Relaxed structures from a DFT study of these cases:
- a 2-atom Bi cluster on bare α-Al2O3(0001)
- a single Bi adatom on bare α-Al2O3(0001)
- a 3-atom Bi cluster on bare α-Al2O3(0001)
- a 4-atom Bi cluster on bare α-Al2O3(0001)
- a 5-atom Bi cluster on bare α-Al2O3(0001)
- a 6-atom Bi cluster on bare α-Al2O3(0001)

They can include metastable forms and reference structures, such as a clean host or a free molecule. Learned potentials proposed many of the starting structures, and made any amorphous part.

A slab (Al56Bi3O84, net moment 1 μB), relaxed in r2SCAN+rVV10 with the first 35 atoms held:
143
Lattice="12.5758 0 0 -6.2879 10.891 0 0 0 25.3" pbc="T T F"
Al 0.001 0 2
Al 8.085 1.556 2
Al 3.594 3.112 2
Al -0.897 4.668 2
Al 7.187 6.224 2
Al 2.696 7.78 2
Al -1.796 9.336 2
O 11.002 0.59 2.137
O 1.299 1.069 2.137
O 3.871 1.453 2.137
O 6.511 2.146 2.137
O 9.383 2.625 2.137
O -0.621 3.009 2.137
O 2.019 3.702 2.137
O 4.892 4.181 2.137
O 7.464 4.565 2.137
O -2.472 5.258 2.137
O 0.401 5.737 2.137
O 2.972 6.121 2.137
O 5.612 6.814 2.137
O -4.091 7.293 2.137
O -1.519 7.677 2.137
O 1.121 8.369 2.137
O 3.994 8.848 2.137
O 6.565 9.233 2.137
O -3.37 9.925 2.137
O -0.498 10.404 2.137
O 2.074 10.789 2.137
Al 5.39 1.038 3.002
Al 0.899 2.593 3.002
Al 8.984 4.149 3.002
Al 4.492 5.705 3.002
Al 0.001 7.261 3.002
Al -4.49 8.817 3.002
Al 3.594 10.373 3.002
Al 2.695 0.518 3.285
Al 10.782 2.069 3.282
Al 6.283 3.63 3.281
Al 1.8 5.188 3.285
Al -2.689 6.748 3.277
Al 5.39 8.302 3.284
Al 0.898 9.851 3.283
O 4.278 0.065 4.271
O 6.788 0.558 4.275
O 9.588 0.955 4.299
O -0.214 1.62 4.283
O 2.301 2.117 4.285
O 5.104 2.49 4.281
O 7.876 3.169 4.285
O 10.39 3.679 4.281
O 0.62 4.042 4.28
O 3.387 4.728 4.286
O 5.91 5.223 4.3
O 8.689 5.596 4.278
O -1.118 6.27 4.286
O 1.402 6.777 4.285
O 4.209 7.153 4.287
O 6.964 7.848 4.274
O -3.096 8.337 4.268
O -0.289 8.707 4.273
O 2.486 9.406 4.278
O 4.989 9.906 4.278
O -4.782 10.272 4.279
Al 12.573 0 5.183
Al 8.056 1.54 5.191
Al 3.597 3.109 5.185
Al -0.869 4.659 5.178
Al 7.184 6.255 5.181
Al 2.697 7.786 5.18
Al -1.802 9.332 5.16
Al 8.989 4.153 5.481
Al 5.379 1.027 5.588
Al 0.91 2.584 5.591
Al 4.492 5.701 5.596
Al 0.007 7.265 5.613
Al -4.495 8.834 5.604
Al 3.598 10.377 5.592
O 8.285 7.184 6.439
O -1.53 7.869 6.438
O 1.321 8.266 6.445
O -3.182 9.82 6.447
O 8.378 0.127 6.484
O 11.175 0.488 6.489
O 1.117 0.968 6.487
O 3.877 1.657 6.481
O 6.68 2.017 6.471
O 9.207 2.627 6.548
O -0.598 3.217 6.476
O 2.191 3.591 6.492
O 4.715 4.08 6.491
O 7.556 4.723 6.548
O -2.34 5.129 6.512
O 0.184 5.632 6.493
O 2.982 6.322 6.486
O 5.805 6.686 6.488
O 3.818 8.758 6.484
O 6.559 9.447 6.465
O -0.679 10.298 6.458
Al -2.716 6.785 7.412
Al 2.697 0.487 7.482
Al 10.811 2.068 7.518
Al 6.268 3.601 7.522
Al 1.786 5.206 7.505
Al 5.405 8.305 7.492
Al 0.885 9.821 7.472
Al -1.787 9.315 7.729
Al 8.06 1.526 7.804
Al 3.582 3.104 7.764
Al -0.872 4.674 7.768
Al 7.194 6.253 7.797
Al 2.675 7.773 7.761
Al -6.267 10.868 7.769
Al 8.956 4.103 8.076
O -2.939 8.22 8.548
O -0.275 8.869 8.55
O 6.943 0.416 8.637
O 9.609 1.129 8.623
O -0.384 1.512 8.642
O 2.479 1.984 8.632
O 5.094 2.675 8.643
O 7.677 3.073 8.598
O -2.037 3.591 8.587
O 3.19 4.633 8.635
O 6.065 5.122 8.625
O 8.756 5.773 8.565
O 1.531 6.685 8.608
O 4.214 7.364 8.621
O 6.823 7.775 8.638
O 2.291 9.3 8.625
O 5.174 9.78 8.638
O -4.755 10.436 8.622
O -2.195 10.829 8.623
O 0.622 4.245 8.653
O -1.291 6.211 8.713
Al 5.375 1.015 8.804
Al 0.911 2.584 8.78
Al 4.488 5.705 8.774
Al 3.596 10.361 8.766
Al -4.459 8.814 9.074
Al 0.043 7.318 9.216
Bi -2.284 5.709 10.787
Bi -3.112 8.421 11.761
Bi -0.297 7.538 12.014

A slab (Al56Bi3O84, net moment 1 μB), relaxed in r2SCAN+rVV10 with the first 35 atoms held:
143
Lattice="12.5758 0 0 -6.2879 10.891 0 0 0 25.3" pbc="T T F"
Al 0.001 0 2
Al 8.085 1.556 2
Al 3.594 3.112 2
Al -0.897 4.668 2
Al 7.187 6.224 2
Al 2.696 7.78 2
Al -1.796 9.336 2
O 11.002 0.59 2.137
O 1.299 1.069 2.137
O 3.871 1.453 2.137
O 6.511 2.146 2.137
O 9.383 2.625 2.137
O -0.621 3.009 2.137
O 2.019 3.702 2.137
O 4.892 4.181 2.137
O 7.464 4.565 2.137
O -2.472 5.258 2.137
O 0.401 5.737 2.137
O 2.972 6.121 2.137
O 5.612 6.814 2.137
O -4.091 7.293 2.137
O -1.519 7.677 2.137
O 1.121 8.369 2.137
O 3.994 8.848 2.137
O 6.565 9.233 2.137
O -3.37 9.925 2.137
O -0.498 10.404 2.137
O 2.074 10.789 2.137
Al 5.39 1.038 3.002
Al 0.899 2.593 3.002
Al 8.984 4.149 3.002
Al 4.492 5.705 3.002
Al 0.001 7.261 3.002
Al -4.49 8.817 3.002
Al 3.594 10.373 3.002
Al 2.695 0.523 3.288
Al 10.779 2.072 3.286
Al 6.287 3.629 3.288
Al 1.8 5.179 3.285
Al -2.7 6.741 3.284
Al 5.393 8.299 3.288
Al 0.904 9.861 3.279
O 4.269 0.07 4.275
O 6.785 0.556 4.267
O 9.595 0.929 4.271
O -0.211 1.626 4.281
O 2.292 2.127 4.278
O 5.098 2.494 4.279
O 7.872 3.178 4.271
O 10.383 3.67 4.277
O 0.603 4.067 4.301
O 3.377 4.731 4.283
O 5.896 5.229 4.287
O 8.698 5.604 4.284
O -1.109 6.282 4.289
O 1.406 6.789 4.28
O 4.215 7.153 4.278
O 6.981 7.84 4.289
O -3.069 8.333 4.305
O -0.298 8.706 4.278
O 2.473 9.379 4.285
O 4.996 9.889 4.287
O -4.774 10.265 4.291
Al 0.003 0.007 5.186
Al 8.08 1.554 5.157
Al 3.59 3.111 5.186
Al -0.927 4.651 5.195
Al 7.19 6.22 5.187
Al 2.728 7.766 5.174
Al -1.8 9.374 5.178
Al 0.005 7.263 5.472
Al 5.386 1.057 5.617
Al 0.904 2.596 5.596
Al 8.971 4.141 5.593
Al 4.504 5.693 5.595
Al -4.491 8.812 5.602
Al 3.603 10.374 5.608
O 8.357 0.098 6.423
O 6.704 2.046 6.439
O -0.695 10.283 6.439
O 11.197 0.483 6.453
O 1.121 0.979 6.491
O 3.859 1.668 6.458
O 9.202 2.522 6.463
O -0.608 3.236 6.489
O 2.189 3.597 6.491
O 4.709 4.081 6.488
O 7.471 4.771 6.487
O -2.304 5.13 6.478
O 0.221 5.737 6.545
O 2.993 6.327 6.472
O 5.784 6.704 6.494
O 8.311 7.196 6.5
O 1.234 8.234 6.511
O 3.778 8.739 6.485
O 6.571 9.434 6.496
O -3.176 9.792 6.492
O -1.406 7.832 6.582
Al 0.892 9.912 7.389
Al 2.72 0.527 7.503
Al 10.761 2.045 7.471
Al 6.282 3.593 7.492
Al 1.83 5.17 7.521
Al -2.714 6.714 7.538
Al 5.375 8.313 7.507
Al 8.071 1.539 7.73
Al 3.623 3.079 7.778
Al -0.926 4.635 7.813
Al 7.173 6.216 7.768
Al 2.713 7.774 7.766
Al -1.79 9.382 7.806
Al 6.264 10.883 7.772
Al -0.026 7.201 8.032
O 6.926 0.434 8.531
O 4.14 0.01 8.627
O 9.593 1.093 8.556
O -0.412 1.521 8.631
O 2.478 1.999 8.643
O 5.133 2.643 8.612
O 7.683 3.051 8.626
O 10.531 3.526 8.645
O 0.623 4.236 8.624
O 3.21 4.619 8.644
O 6.069 5.099 8.637
O -1.301 6.185 8.605
O 1.548 6.694 8.578
O 6.78 7.748 8.639
O -2.911 8.241 8.637
O -0.215 8.874 8.607
O 2.283 9.327 8.636
O 5.111 9.797 8.631
O -4.772 10.474 8.629
O 8.685 5.791 8.653
O 4.209 7.355 8.654
Al 0.899 2.577 8.761
Al 8.963 4.131 8.804
Al 4.5 5.694 8.792
Al -4.493 8.816 8.78
Al 5.432 1.039 9.19
Al 3.585 10.401 9.152
Bi 0.989 8.985 10.696
Bi 9 0.432 11.787
Bi 6.002 0.438 11.914

A slab (Al56Bi3O84, net moment 1 μB), relaxed in r2SCAN+rVV10 with the first 35 atoms held:
143
Lattice="12.5758 0 0 -6.2879 10.891 0 0 0 25.3" pbc="T T F"
Al 0.001 0 2
Al 8.085 1.556 2
Al 3.594 3.112 2
Al -0.897 4.668 2
Al 7.187 6.224 2
Al 2.696 7.78 2
Al -1.796 9.336 2
O 11.002 0.59 2.137
O 1.299 1.069 2.137
O 3.871 1.453 2.137
O 6.511 2.146 2.137
O 9.383 2.625 2.137
O -0.621 3.009 2.137
O 2.019 3.702 2.137
O 4.892 4.181 2.137
O 7.464 4.565 2.137
O -2.472 5.258 2.137
O 0.401 5.737 2.137
O 2.972 6.121 2.137
O 5.612 6.814 2.137
O -4.091 7.293 2.137
O -1.519 7.677 2.137
O 1.121 8.369 2.137
O 3.994 8.848 2.137
O 6.565 9.233 2.137
O -3.37 9.925 2.137
O -0.498 10.404 2.137
O 2.074 10.789 2.137
Al 5.39 1.038 3.002
Al 0.899 2.593 3.002
Al 8.984 4.149 3.002
Al 4.492 5.705 3.002
Al 0.001 7.261 3.002
Al -4.49 8.817 3.002
Al 3.594 10.373 3.002
Al 2.695 0.521 3.287
Al 10.784 2.067 3.279
Al 6.281 3.632 3.282
Al 1.802 5.185 3.285
Al -2.691 6.749 3.281
Al 5.389 8.301 3.285
Al 0.898 9.851 3.284
O 4.275 0.06 4.285
O 6.779 0.554 4.272
O 9.583 0.954 4.291
O -0.215 1.627 4.272
O 2.304 2.118 4.278
O 5.103 2.49 4.28
O 7.875 3.167 4.281
O 10.386 3.686 4.276
O 0.62 4.046 4.276
O 3.392 4.733 4.276
O 5.916 5.225 4.299
O 8.692 5.601 4.287
O -1.129 6.271 4.301
O 1.397 6.784 4.288
O 4.21 7.151 4.281
O 6.973 7.845 4.278
O -3.088 8.337 4.283
O -0.294 8.704 4.287
O 2.477 9.4 4.282
O 4.992 9.9 4.272
O -4.777 10.264 4.273
Al 0.003 0.005 5.166
Al 8.049 1.532 5.178
Al 3.593 3.116 5.183
Al -0.863 4.65 5.173
Al 7.187 6.256 5.197
Al 2.702 7.777 5.183
Al -1.801 9.335 5.186
Al 8.985 4.149 5.467
Al 5.374 1.034 5.592
Al 0.912 2.586 5.62
Al 4.495 5.7 5.594
Al -0.002 7.266 5.595
Al -4.491 8.83 5.591
Al 3.593 10.373 5.604
O 11.189 0.49 6.434
O 1.119 0.952 6.445
O 8.362 0.138 6.462
O 3.876 1.662 6.483
O 6.681 2.026 6.467
O 9.219 2.636 6.541
O -0.636 3.237 6.455
O 2.212 3.605 6.454
O 4.717 4.085 6.488
O 7.551 4.727 6.536
O 0.191 5.637 6.48
O 2.985 6.324 6.486
O 5.804 6.69 6.488
O 8.295 7.209 6.479
O -1.515 7.873 6.498
O 1.294 8.264 6.49
O 3.808 8.741 6.459
O 6.572 9.439 6.472
O -3.195 9.813 6.487
O -0.682 10.307 6.486
O -2.385 5.084 6.58
Al 10.826 2.032 7.445
Al 2.672 0.543 7.491
Al 6.259 3.607 7.521
Al 1.8 5.165 7.492
Al -2.707 6.768 7.536
Al 5.382 8.325 7.478
Al 0.915 9.864 7.493
Al 0.003 0.023 7.745
Al 8.074 1.546 7.785
Al 3.556 3.104 7.771
Al -0.849 4.653 7.778
Al 7.179 6.255 7.813
Al 2.704 7.803 7.767
Al -1.795 9.349 7.766
Al 8.941 4.174 8.007
O 6.955 0.45 8.645
O 9.625 1.125 8.558
O -0.376 1.564 8.565
O 2.428 2.013 8.608
O 5.088 2.69 8.642
O 7.703 3.098 8.578
O 0.641 4.202 8.603
O 3.191 4.635 8.638
O 6.052 5.122 8.623
O 8.712 5.791 8.597
O -1.28 6.181 8.638
O 1.581 6.675 8.623
O 4.22 7.375 8.628
O 6.78 7.778 8.646
O -0.271 8.925 8.633
O 2.331 9.341 8.627
O 5.154 9.808 8.587
O -4.779 10.489 8.63
O -2.207 10.864 8.635
O 10.509 3.571 8.66
O -2.916 8.246 8.653
Al 5.377 1.036 8.799
Al 4.48 5.712 8.765
Al 0.008 7.267 8.774
Al -4.493 8.84 8.794
Al 3.618 10.398 9.035
Al 0.897 2.577 9.176
Bi 10.278 3.502 10.931
Bi 10.802 0.663 11.722
Bi 0.358 2.685 11.945

A slab (Al56Bi3O84, net moment 1 μB), relaxed in r2SCAN+rVV10 with the first 35 atoms held:
143
Lattice="12.5758 0 0 -6.2879 10.891 0 0 0 25.3" pbc="T T F"
Al 0.001 0 2
Al 8.085 1.556 2
Al 3.594 3.112 2
Al -0.897 4.668 2
Al 7.187 6.224 2
Al 2.696 7.78 2
Al -1.796 9.336 2
O 11.002 0.59 2.137
O 1.299 1.069 2.137
O 3.871 1.453 2.137
O 6.511 2.146 2.137
O 9.383 2.625 2.137
O -0.621 3.009 2.137
O 2.019 3.702 2.137
O 4.892 4.181 2.137
O 7.464 4.565 2.137
O -2.472 5.258 2.137
O 0.401 5.737 2.137
O 2.972 6.121 2.137
O 5.612 6.814 2.137
O -4.091 7.293 2.137
O -1.519 7.677 2.137
O 1.121 8.369 2.137
O 3.994 8.848 2.137
O 6.565 9.233 2.137
O -3.37 9.925 2.137
O -0.498 10.404 2.137
O 2.074 10.789 2.137
Al 5.39 1.038 3.002
Al 0.899 2.593 3.002
Al 8.984 4.149 3.002
Al 4.492 5.705 3.002
Al 0.001 7.261 3.002
Al -4.49 8.817 3.002
Al 3.594 10.373 3.002
Al 2.695 0.519 3.284
Al 10.78 2.073 3.283
Al 6.289 3.631 3.283
Al 1.798 5.186 3.283
Al -2.695 6.742 3.283
Al 5.39 8.3 3.284
Al 0.901 9.854 3.283
O 4.275 0.062 4.285
O 6.785 0.563 4.278
O 9.595 0.935 4.277
O -0.209 1.622 4.278
O 2.303 2.117 4.284
O 5.101 2.49 4.283
O 7.867 3.172 4.283
O 10.385 3.672 4.282
O 0.612 4.048 4.284
O 3.378 4.729 4.281
O 5.894 5.227 4.282
O 8.696 5.601 4.283
O -1.113 6.287 4.284
O 1.402 6.785 4.282
O 4.206 7.152 4.276
O 6.973 7.841 4.283
O -3.088 8.339 4.285
O -0.289 8.714 4.285
O 2.478 9.397 4.278
O 4.997 9.894 4.279
O -4.777 10.27 4.283
Al -0.003 0.003 5.174
Al 8.087 1.55 5.172
Al 3.594 3.116 5.178
Al -0.899 4.667 5.178
Al 7.186 6.223 5.178
Al 2.703 7.781 5.17
Al -1.799 9.336 5.18
Al 5.389 1.04 5.574
Al 0.899 2.593 5.582
Al 8.982 4.146 5.582
Al 4.493 5.707 5.583
Al 0.003 7.261 5.575
Al -4.494 8.818 5.582
Al 3.597 10.373 5.606
O 8.355 0.114 6.45
O 11.193 0.487 6.455
O 1.117 0.98 6.483
O 3.887 1.656 6.488
O 6.672 2.028 6.491
O 9.197 2.53 6.475
O -0.607 3.214 6.483
O 2.193 3.589 6.48
O 4.707 4.089 6.477
O 7.475 4.771 6.48
O -2.3 5.142 6.478
O 0.216 5.649 6.484
O 2.984 6.325 6.476
O 5.785 6.701 6.48
O 8.301 7.201 6.482
O -1.499 7.883 6.49
O 1.289 8.257 6.477
O 3.809 8.735 6.453
O 6.577 9.439 6.479
O -3.198 9.81 6.482
O -0.682 10.318 6.488
Al 2.687 0.518 7.481
Al 10.775 2.055 7.476
Al 6.291 3.632 7.479
Al 1.801 5.193 7.478
Al -2.697 6.739 7.48
Al 5.377 8.311 7.477
Al 0.921 9.859 7.456
Al 2.709 7.794 7.748
Al 8.102 1.543 7.752
Al 3.592 3.118 7.76
Al -0.902 4.66 7.759
Al 7.182 6.228 7.759
Al -1.793 9.336 7.765
Al 6.268 10.888 7.754
O 6.97 0.444 8.631
O 9.613 1.111 8.596
O -0.402 1.52 8.636
O 2.475 2.006 8.625
O 5.112 2.708 8.624
O 7.688 3.069 8.622
O -2.02 3.55 8.625
O 0.622 4.256 8.623
O 3.193 4.64 8.626
O 6.068 5.117 8.626
O 8.703 5.806 8.624
O -1.302 6.186 8.623
O 1.586 6.683 8.619
O 4.214 7.369 8.632
O 6.781 7.752 8.625
O -2.915 8.227 8.627
O -0.263 8.925 8.633
O 2.324 9.33 8.584
O 5.139 9.79 8.602
O -4.78 10.478 8.626
O -2.198 10.858 8.627
Al 5.387 1.046 8.672
Al 0.897 2.594 8.735
Al 0.001 7.255 8.697
Al -4.493 8.818 8.739
Al 8.981 4.145 8.752
Al 4.493 5.709 8.754
Al 3.599 10.379 9.068
Bi 1.526 10.042 11.437
Bi 4.51 10.804 11.891
Bi 2.624 10.508 14.041

A slab (Al56Bi3O84, net moment 1 μB), relaxed in r2SCAN+rVV10 with the first 35 atoms held:
143
Lattice="12.5758 0 0 -6.2879 10.891 0 0 0 25.3" pbc="T T F"
Al 0.001 0 2
Al 8.085 1.556 2
Al 3.594 3.112 2
Al -0.897 4.668 2
Al 7.187 6.224 2
Al 2.696 7.78 2
Al -1.796 9.336 2
O 11.002 0.59 2.137
O 1.299 1.069 2.137
O 3.871 1.453 2.137
O 6.511 2.146 2.137
O 9.383 2.625 2.137
O -0.621 3.009 2.137
O 2.019 3.702 2.137
O 4.892 4.181 2.137
O 7.464 4.565 2.137
O -2.472 5.258 2.137
O 0.401 5.737 2.137
O 2.972 6.121 2.137
O 5.612 6.814 2.137
O -4.091 7.293 2.137
O -1.519 7.677 2.137
O 1.121 8.369 2.137
O 3.994 8.848 2.137
O 6.565 9.233 2.137
O -3.37 9.925 2.137
O -0.498 10.404 2.137
O 2.074 10.789 2.137
Al 5.39 1.038 3.002
Al 0.899 2.593 3.002
Al 8.984 4.149 3.002
Al 4.492 5.705 3.002
Al 0.001 7.261 3.002
Al -4.49 8.817 3.002
Al 3.594 10.373 3.002
Al 2.696 0.519 3.283
Al 10.779 2.073 3.283
Al 6.289 3.631 3.283
Al 1.798 5.187 3.283
Al -2.694 6.742 3.283
Al 5.389 8.299 3.284
Al 0.901 9.854 3.283
O 4.274 0.062 4.285
O 6.786 0.562 4.278
O 9.595 0.935 4.278
O -0.21 1.622 4.278
O 2.302 2.117 4.283
O 5.102 2.49 4.282
O 7.869 3.174 4.283
O 10.386 3.673 4.284
O 0.612 4.047 4.284
O 3.378 4.728 4.283
O 5.894 5.226 4.283
O 8.697 5.602 4.284
O -1.113 6.287 4.284
O 1.403 6.784 4.282
O 4.206 7.151 4.277
O 6.973 7.842 4.283
O -3.089 8.34 4.285
O -0.288 8.714 4.284
O 2.478 9.397 4.278
O 4.997 9.894 4.278
O -4.778 10.271 4.284
Al 12.571 0.004 5.171
Al 8.085 1.551 5.172
Al 3.596 3.112 5.178
Al -0.897 4.67 5.178
Al 7.186 6.223 5.177
Al 2.702 7.781 5.171
Al -1.796 9.336 5.179
Al 5.391 1.038 5.58
Al 0.9 2.594 5.577
Al 8.983 4.147 5.582
Al 4.492 5.705 5.582
Al 0.004 7.263 5.579
Al -4.493 8.818 5.58
Al 3.594 10.372 5.606
O 8.356 0.113 6.454
O 11.193 0.486 6.454
O 1.117 0.984 6.486
O 3.884 1.658 6.482
O 6.677 2.031 6.484
O 9.2 2.532 6.474
O -0.604 3.211 6.487
O 2.189 3.587 6.484
O 4.707 4.087 6.479
O 7.475 4.771 6.479
O -2.299 5.143 6.479
O 0.216 5.647 6.48
O 2.985 6.324 6.478
O 5.785 6.7 6.479
O 8.301 7.202 6.482
O -1.503 7.884 6.484
O 1.292 8.258 6.477
O 3.81 8.736 6.454
O 6.577 9.439 6.478
O -3.2 9.811 6.484
O -0.682 10.314 6.485
Al 2.692 0.519 7.482
Al 10.772 2.056 7.473
Al 6.292 3.628 7.478
Al 1.801 5.194 7.478
Al -2.695 6.741 7.479
Al 5.376 8.308 7.474
Al 0.918 9.86 7.469
Al 2.706 7.795 7.75
Al 6.269 10.886 7.748
Al 8.097 1.542 7.752
Al 3.597 3.114 7.761
Al -0.901 4.664 7.76
Al 7.183 6.226 7.759
Al -1.789 9.336 7.763
O 6.972 0.445 8.636
O 9.613 1.114 8.594
O -0.401 1.518 8.636
O 2.478 2.003 8.625
O 5.115 2.7 8.626
O 7.689 3.069 8.622
O -2.018 3.551 8.625
O 0.622 4.26 8.623
O 3.195 4.637 8.625
O 6.068 5.115 8.625
O 8.704 5.806 8.623
O -1.299 6.19 8.624
O 1.585 6.682 8.622
O 4.214 7.368 8.631
O 6.78 7.751 8.623
O -2.913 8.228 8.625
O -0.266 8.924 8.632
O 2.32 9.326 8.592
O 5.137 9.791 8.597
O -4.782 10.478 8.628
O -2.197 10.858 8.628
Al 5.392 1.039 8.722
Al 0.9 2.597 8.691
Al 8.982 4.145 8.745
Al 4.493 5.708 8.749
Al 0.003 7.259 8.72
Al -4.492 8.817 8.725
Al 3.592 10.378 9.053
Bi 11.336 0.135 11.671
Bi 2.075 10.121 11.699
Bi 3.561 10.727 14.089

A slab (Al56Bi3O84, net moment 1 μB), relaxed in PBEsol with the first 35 atoms held:
143
Lattice="12.5758 0 0 -6.2879 10.891 0 0 0 25.3" pbc="T T F"
Al 0.001 0 2
Al 8.085 1.556 2
Al 3.594 3.112 2
Al -0.897 4.668 2
Al 7.187 6.224 2
Al 2.696 7.78 2
Al -1.796 9.336 2
O 11.002 0.59 2.137
O 1.299 1.069 2.137
O 3.871 1.453 2.137
O 6.511 2.146 2.137
O 9.383 2.625 2.137
O -0.621 3.009 2.137
O 2.019 3.702 2.137
O 4.892 4.181 2.137
O 7.464 4.565 2.137
O -2.472 5.258 2.137
O 0.401 5.737 2.137
O 2.972 6.121 2.137
O 5.612 6.814 2.137
O -4.091 7.293 2.137
O -1.519 7.677 2.137
O 1.121 8.369 2.137
O 3.994 8.848 2.137
O 6.565 9.233 2.137
O -3.37 9.925 2.137
O -0.498 10.404 2.137
O 2.074 10.789 2.137
Al 5.39 1.038 3.002
Al 0.899 2.593 3.002
Al 8.984 4.149 3.002
Al 4.492 5.705 3.002
Al 0.001 7.261 3.002
Al -4.49 8.817 3.002
Al 3.594 10.373 3.002
Al 2.695 0.523 3.298
Al 10.779 2.072 3.296
Al 6.287 3.628 3.299
Al 1.801 5.179 3.295
Al -2.7 6.742 3.294
Al 5.393 8.3 3.298
Al 0.904 9.861 3.289
O 4.267 0.07 4.284
O 6.784 0.555 4.276
O 9.595 0.93 4.28
O -0.211 1.627 4.289
O 2.292 2.125 4.286
O 5.099 2.495 4.288
O 7.872 3.18 4.28
O 10.383 3.669 4.287
O 0.606 4.067 4.31
O 3.377 4.73 4.293
O 5.895 5.227 4.296
O 8.7 5.605 4.293
O -1.111 6.282 4.296
O 1.408 6.787 4.287
O 4.217 7.152 4.287
O 6.98 7.842 4.299
O -3.071 8.332 4.313
O -0.296 8.707 4.284
O 2.473 9.381 4.294
O 4.996 9.888 4.296
O -4.773 10.266 4.301
Al 0.002 0.009 5.199
Al 8.079 1.554 5.171
Al 3.589 3.109 5.2
Al -0.925 4.652 5.209
Al 7.191 6.22 5.2
Al 2.728 7.767 5.187
Al -1.799 9.372 5.192
Al 0.006 7.263 5.485
Al 5.386 1.056 5.63
Al 0.904 2.596 5.606
Al 8.972 4.14 5.604
Al 4.504 5.692 5.606
Al -4.492 8.814 5.612
Al 3.602 10.375 5.623
O 8.354 0.099 6.442
O 11.198 0.485 6.47
O 1.121 0.982 6.513
O 3.859 1.668 6.478
O 6.704 2.046 6.458
O 9.204 2.523 6.485
O -0.605 3.235 6.509
O 2.187 3.595 6.513
O 4.71 4.081 6.511
O 7.474 4.77 6.507
O -2.305 5.131 6.498
O 2.994 6.324 6.494
O 5.781 6.702 6.513
O 8.311 7.199 6.519
O 1.237 8.233 6.527
O 3.778 8.738 6.502
O 6.571 9.433 6.516
O -3.179 9.794 6.512
O -0.697 10.284 6.456
O 0.223 5.735 6.561
O -1.41 7.833 6.593
Al 0.89 9.909 7.415
Al 2.721 0.527 7.529
Al 10.763 2.044 7.498
Al 6.284 3.59 7.517
Al 1.829 5.172 7.548
Al 5.371 8.314 7.533
Al -2.711 6.717 7.561
Al 8.073 1.535 7.755
Al 3.624 3.077 7.805
Al -0.925 4.638 7.839
Al 7.173 6.216 7.793
Al 2.713 7.776 7.79
Al -1.787 9.381 7.83
Al 6.261 10.883 7.797
Al -0.023 7.203 8.053
O 6.931 0.428 8.564
O 9.595 1.099 8.594
O 5.135 2.647 8.649
O -1.302 6.187 8.637
O 1.551 6.693 8.614
O -0.214 8.877 8.632
O 4.135 0.007 8.665
O -0.421 1.518 8.665
O 2.487 1.993 8.679
Al 0.9 2.577 8.733
O 7.676 3.045 8.66
O 10.539 3.522 8.677
O 0.625 4.247 8.659
O 3.202 4.615 8.678
O 6.079 5.09 8.669
O 8.689 5.803 8.685
O 4.209 7.364 8.688
O 6.77 7.744 8.671
O -2.903 8.236 8.668
O 2.28 9.327 8.669
O 5.114 9.793 8.663
O -4.771 10.484 8.66
Al 8.963 4.132 8.782
Al 4.503 5.693 8.768
Al -4.494 8.816 8.755
Al 5.435 1.036 9.222
Al 3.587 10.403 9.204
Bi 1.025 8.975 10.727
Bi 9.048 0.35 11.863
Bi 6.087 0.457 11.951
